Relaxed surfaces of Ni3Al (Pm-3m)

Miller indices refer to the conventional cell with roughly a = 3.5 Å. A slab's termination, or an adsorbate's site, needn't be the most stable one. Unless it was free, the lattice is the bulk crystal's, which may come from another functional.

A (111) slab (4 Al and 12 Ni atoms, net moment 4.7 μB), relaxed in r2SCAN:
16
Lattice="4.9868 0 0 2.4934 4.3187 0 0 0 20.0875" pbc="T T F"
Al 4.987 2.879 6.928
Ni 1.249 0.721 7.053
Ni 3.738 0.721 7.053
Ni 2.493 2.877 7.053
Ni 4.987 1.451 9.023
Ni 3.75 3.593 9.023
Ni 6.224 3.593 9.023
Al 2.493 1.44 9.058
Al 0 0 11.029
Ni 3.75 2.165 11.065
Ni 6.224 2.165 11.065
Ni 4.987 4.308 11.065
Ni 1.245 0.719 13.035
Ni 3.742 0.719 13.035
Ni 2.493 2.881 13.035
Al 4.987 2.879 13.159

A (111) slab with H2O added as an adsorbate (4 Al, 2 H, 12 Ni and 1 O atoms, net moment 4.3 μB), relaxed in r2SCAN with the first 8 atoms held:
19
Lattice="4.9868 0 0 2.4934 4.3187 0 0 0 20.0875" pbc="T T F"
Al 4.987 2.879 5.678
Ni 1.249 0.721 5.803
Ni 3.738 0.721 5.803
Ni 2.493 2.877 5.803
Al 2.493 1.44 7.808
Ni 4.987 1.451 7.773
Ni 3.75 3.593 7.773
Ni 6.224 3.593 7.773
Al -0.001 0 9.759
Ni 3.762 2.172 9.825
Ni 6.214 2.17 9.816
Ni 4.985 4.296 9.818
Ni 1.232 0.715 11.761
Ni 3.746 0.704 11.76
Ni 2.48 2.891 11.757
Al 4.992 2.881 12.069
O 4.634 2.768 14.188
H 3.789 3.254 14.218
H 4.38 1.831 14.263

A (111) slab with H2O added as an adsorbate (4 Al, 2 H, 12 Ni and 1 O atoms, net moment 4.2 μB), relaxed in r2SCAN with the first 8 atoms held:
19
Lattice="4.9868 0 0 2.4934 4.3187 0 0 0 20.0875" pbc="T T F"
Al 4.987 2.879 5.678
Ni 1.249 0.721 5.803
Ni 3.738 0.721 5.803
Ni 2.493 2.877 5.803
Al 2.493 1.44 7.808
Ni 4.987 1.451 7.773
Ni 3.75 3.593 7.773
Ni 6.224 3.593 7.773
Al 0.013 0.008 9.796
Ni 3.751 2.167 9.8
Ni 6.229 2.153 9.817
Ni 4.981 4.318 9.817
Ni 3.764 0.74 11.767
Ni 2.514 2.89 11.766
Al 5.012 2.9 11.841
Ni 1.285 0.738 11.888
H 0.204 0.274 14.091
O 1.118 0.598 14.145
H 1.032 1.535 14.369

A (111) slab with H2O added as an adsorbate (4 Al, 2 H, 12 Ni and 1 O atoms, net moment 4.3 μB), relaxed in r2SCAN with the first 8 atoms held:
19
Lattice="4.9868 0 0 2.4934 4.3187 0 0 0 20.0875" pbc="T T F"
Al 4.987 2.879 5.678
Ni 1.249 0.721 5.803
Ni 3.738 0.721 5.803
Ni 2.493 2.877 5.803
Al 2.493 1.44 7.808
Ni 4.987 1.451 7.773
Ni 3.75 3.593 7.773
Ni 6.224 3.593 7.773
Ni 3.738 2.165 9.817
Ni 6.235 2.165 9.817
Al 2.493 4.302 9.794
Ni 4.987 4.31 9.801
Ni 1.243 0.694 11.77
Ni 3.744 0.694 11.77
Al 4.987 2.859 11.831
Ni 2.493 2.837 11.887
H 1.732 2.099 14.234
H 3.255 2.099 14.234
O 2.493 2.694 14.179

A (111) slab with NH3 added as an adsorbate (4 Al, 3 H, 1 N and 12 Ni atoms, net moment 4.1 μB), relaxed in r2SCAN with the first 8 atoms held:
20
Lattice="4.9868 0 0 2.4934 4.3187 0 0 0 20.0875" pbc="T T F"
Al 4.987 2.879 5.678
Ni 1.249 0.721 5.803
Ni 3.738 0.721 5.803
Ni 2.493 2.877 5.803
Al 2.493 1.44 7.808
Ni 4.987 1.451 7.773
Ni 3.75 3.593 7.773
Ni 6.224 3.593 7.773
Ni 2.504 0.004 9.817
Al 4.971 0.009 9.803
Ni 3.742 2.149 9.817
Ni 6.225 2.165 9.797
Ni 1.221 0.737 11.768
Ni 2.466 2.89 11.767
Al 4.956 2.897 11.808
Ni 3.7 0.745 11.941
N 3.81 0.646 13.997
H 6.798 4.118 14.267
H 2.862 0.608 14.362
H 4.29 1.446 14.398

A (111) slab with NH3 added as an adsorbate (4 Al, 3 H, 1 N and 12 Ni atoms, net moment 4.3 μB), relaxed in r2SCAN with the first 8 atoms held:
20
Lattice="4.9868 0 0 2.4934 4.3187 0 0 0 20.0875" pbc="T T F"
Al 4.987 2.879 5.678
Ni 1.249 0.721 5.803
Ni 3.738 0.721 5.803
Ni 2.493 2.877 5.803
Al 2.493 1.44 7.808
Ni 4.987 1.451 7.773
Ni 3.75 3.593 7.773
Ni 6.224 3.593 7.773
Ni 3.762 2.172 9.82
Ni 6.212 2.171 9.82
Al 2.494 4.318 9.756
Ni 4.987 4.293 9.819
Ni 1.235 0.711 11.757
Ni 3.752 0.711 11.757
Ni 2.494 2.892 11.758
Al 4.987 2.878 12.082
N 4.987 2.871 14.203
H 4.845 1.918 14.534
H 5.883 3.22 14.539
H 4.235 3.468 14.542
